Relaxed structures from a DFT study of Hf(NEtMe)4 adsorbed on bare α-Al2O3(0001)

They can include metastable forms and reference structures, such as a clean host or a free molecule. Learned potentials proposed many of the starting structures, and made any amorphous part.

A slab (Al56C12H32HfN4O84), relaxed in r2SCAN+rVV10 with the first 35 atoms held:
189
Lattice="12.5758 0 0 -6.2879 10.891 0 0 0 31" pbc="T T F"
Al 0.001 0 5
Al 8.085 1.556 5
Al 3.594 3.112 5
Al -0.897 4.668 5
Al 7.187 6.224 5
Al 2.696 7.78 5
Al -1.796 9.335 5
O 11.002 0.59 5.137
O 1.299 1.069 5.137
O 3.871 1.453 5.137
O 6.511 2.146 5.137
O 9.383 2.625 5.137
O -0.621 3.009 5.137
O 2.019 3.702 5.137
O 4.892 4.181 5.137
O 7.464 4.565 5.137
O -2.472 5.258 5.137
O 0.401 5.737 5.137
O 2.972 6.121 5.137
O 5.612 6.814 5.137
O -4.091 7.293 5.137
O -1.519 7.677 5.137
O 1.121 8.369 5.137
O 3.994 8.848 5.137
O 6.565 9.233 5.137
O -3.37 9.925 5.137
O -0.498 10.404 5.137
O 2.074 10.789 5.137
Al 5.391 1.038 6.002
Al 0.899 2.594 6.002
Al 8.984 4.149 6.002
Al 4.492 5.705 6.002
Al 0.001 7.261 6.002
Al -4.49 8.817 6.002
Al 3.594 10.373 6.002
Al 2.696 0.519 6.284
Al 10.78 2.076 6.283
Al 6.289 3.63 6.284
Al 1.796 5.185 6.284
Al -2.695 6.742 6.283
Al 5.392 8.298 6.283
Al 0.899 9.856 6.283
O 4.279 0.065 7.279
O 6.792 0.556 7.282
O 9.591 0.934 7.28
O -0.216 1.616 7.282
O 2.298 2.118 7.279
O 5.1 2.493 7.284
O 7.872 3.177 7.273
O 10.382 3.674 7.273
O 0.615 4.049 7.283
O 3.377 4.734 7.282
O 5.895 5.231 7.283
O 8.696 5.598 7.274
O -1.11 6.283 7.282
O 1.406 6.785 7.289
O 4.202 7.159 7.288
O 6.966 7.843 7.285
O -3.086 8.34 7.283
O -0.282 8.713 7.28
O 2.48 9.394 7.286
O 4.993 9.892 7.28
O -4.778 10.265 7.278
Al 8.081 1.564 8.173
Al 3.587 3.115 8.171
Al -0.902 4.661 8.176
Al 7.195 6.223 8.177
Al 2.697 7.78 8.188
Al -1.79 9.339 8.166
Al -6.286 10.886 8.164
Al 5.396 1.043 8.606
Al 0.892 2.598 8.607
Al 8.982 4.15 8.573
Al 4.496 5.706 8.571
Al 0.002 7.255 8.573
Al -4.49 8.809 8.605
Al 3.591 10.376 8.571
O 6.705 2.045 9.444
O -0.63 3.231 9.444
O 8.297 7.175 9.444
O 8.377 0.098 9.481
O 11.169 0.471 9.47
O 1.129 0.959 9.462
O 3.86 1.656 9.469
O 9.201 2.542 9.479
O 2.205 3.566 9.491
O 4.705 4.097 9.478
O 7.482 4.765 9.486
O -2.309 5.142 9.484
O 0.221 5.648 9.488
O 2.998 6.32 9.502
O 5.775 6.7 9.491
O -1.496 7.882 9.471
O 1.282 8.249 9.499
O 3.809 8.771 9.497
O 6.591 9.463 9.49
O -3.192 9.834 9.465
O -0.709 10.31 9.488
Al 2.694 0.521 10.376
Al 10.795 2.082 10.459
Al 6.282 3.612 10.473
Al 1.791 5.151 10.495
Al -2.704 6.752 10.463
Al 5.42 8.313 10.489
Al 0.874 9.873 10.484
Al 0.023 0.02 10.743
Al -1.816 9.348 10.746
Al 8.062 1.557 10.751
Al 3.591 3.083 10.756
Al -0.884 4.65 10.76
Al 7.198 6.245 10.761
Al 2.695 7.781 10.777
O -0.373 1.547 11.546
O -2.943 8.238 11.542
O 6.921 0.46 11.58
O 9.598 1.149 11.607
O 5.115 2.653 11.56
O 7.679 3.076 11.631
O -2.014 3.555 11.63
O 0.63 4.206 11.601
O 3.204 4.613 11.627
O 6.075 5.117 11.619
Al 4.495 5.709 11.617
O 8.708 5.82 11.633
O -1.299 6.187 11.615
O 1.579 6.658 11.633
O 4.227 7.38 11.632
O 6.821 7.785 11.594
O -0.303 8.931 11.638
O 2.282 9.31 11.629
O 5.187 9.808 11.626
Al 3.592 10.378 11.642
O 2.485 1.956 11.72
Al 8.981 4.153 11.666
Al -0.001 7.264 11.652
O -4.736 10.528 11.718
O -2.255 10.859 11.716
Al 5.399 1.046 12.103
Al 0.856 2.587 12.128
Al -4.464 8.8 12.09
H 6.29 9.518 13.532
Hf 2.694 0.519 13.607
H 10.908 2.01 13.688
H 1.208 10.678 13.712
H 2.917 3.554 13.82
N 4.968 1.057 13.941
H -2.505 8.059 13.867
N -4.237 9.228 13.912
H 11.643 0.457 14.026
N 1.197 2.274 13.971
H 1.4 4.408 13.952
H 6.562 2.467 14.113
H 6.561 7.105 14.135
H -1.121 9.867 14.092
H 4.964 3.166 14.196
C 1.944 3.529 14.314
C 6.907 9.227 14.388
C 11.419 1.433 14.457
C 5.552 2.301 14.502
C -3.295 8.301 14.578
C -0.761 10.75 14.632
C 0.761 10.671 14.705
H -3.784 7.357 14.831
C 6.385 7.886 14.878
C 0.092 2.137 14.958
H 5.306 7.971 15.021
H 1.034 9.734 15.197
H 6.74 9.988 15.155
H 7.467 0.597 15.297
H 10.738 1.285 15.3
H -0.198 3.146 15.273
H 2.075 3.622 15.389
H -2.842 8.715 15.477
H 5.607 2.264 15.591
H -1.182 10.704 15.64
N 2.696 0.38 15.715
H 3.497 2.337 15.68
H 0.488 1.63 15.845
H 6.829 7.582 15.828
C 3.193 1.572 16.382
H -4.473 9.471 16.351
C -4.078 10.385 16.772
H 4.071 1.364 17.008
H 2.429 2.014 17.043
H -4.924 10.872 17.292
H -2.15 9.563 17.387
C -3.052 9.984 17.838
H -3.49 9.22 18.483
H -2.754 10.815 18.475

The free adsorbate (C12H32HfN4), relaxed in r2SCAN+rVV10:
49
C12H32HfN4
Hf 0.11 0.345 -0.096
C 3.955 -0.485 -1.044
C 3.13 0.203 0.041
N 2.019 0.997 -0.456
C 2.439 2.204 -1.135
H 3.317 -1.124 -1.659
H 4.433 0.243 -1.701
H 4.742 -1.1 -0.603
H 3.794 0.834 0.655
H 2.733 -0.56 0.726
H 1.572 2.82 -1.384
H 3.102 2.811 -0.497
H 2.981 2.009 -2.07
C -2.454 -2.722 -1.134
C -1.46 -1.763 -1.785
N -0.304 -1.456 -0.96
C 0.613 -2.57 -0.825
H -2.826 -2.302 -0.197
H -2 -3.689 -0.916
H -3.307 -2.898 -1.794
H -1.129 -2.185 -2.748
H -1.979 -0.827 -2.016
H 1.506 -2.269 -0.268
H 0.951 -2.942 -1.805
H 0.176 -3.419 -0.283
C 0.458 -1.931 3.304
C -0.606 -1.076 2.619
N -0.079 0.077 1.91
C 0.442 1.109 2.789
H 1.003 -1.369 4.063
H 1.18 -2.299 2.571
H 0.002 -2.793 3.795
H -1.15 -1.697 1.901
H -1.34 -0.745 3.371
H 0.767 1.978 2.206
H 1.31 0.781 3.377
H -0.325 1.457 3.496
C -3.656 2.1 -0.333
C -2.22 2.531 -0.046
N -1.221 1.731 -0.726
C -1.148 1.952 -2.158
H -4.363 2.718 0.225
H -3.802 1.058 -0.039
H -3.901 2.192 -1.392
H -2.036 2.459 1.03
H -2.098 3.592 -0.319
H -2.07 1.678 -2.687
H -0.345 1.343 -2.599
H -0.92 3.001 -2.401
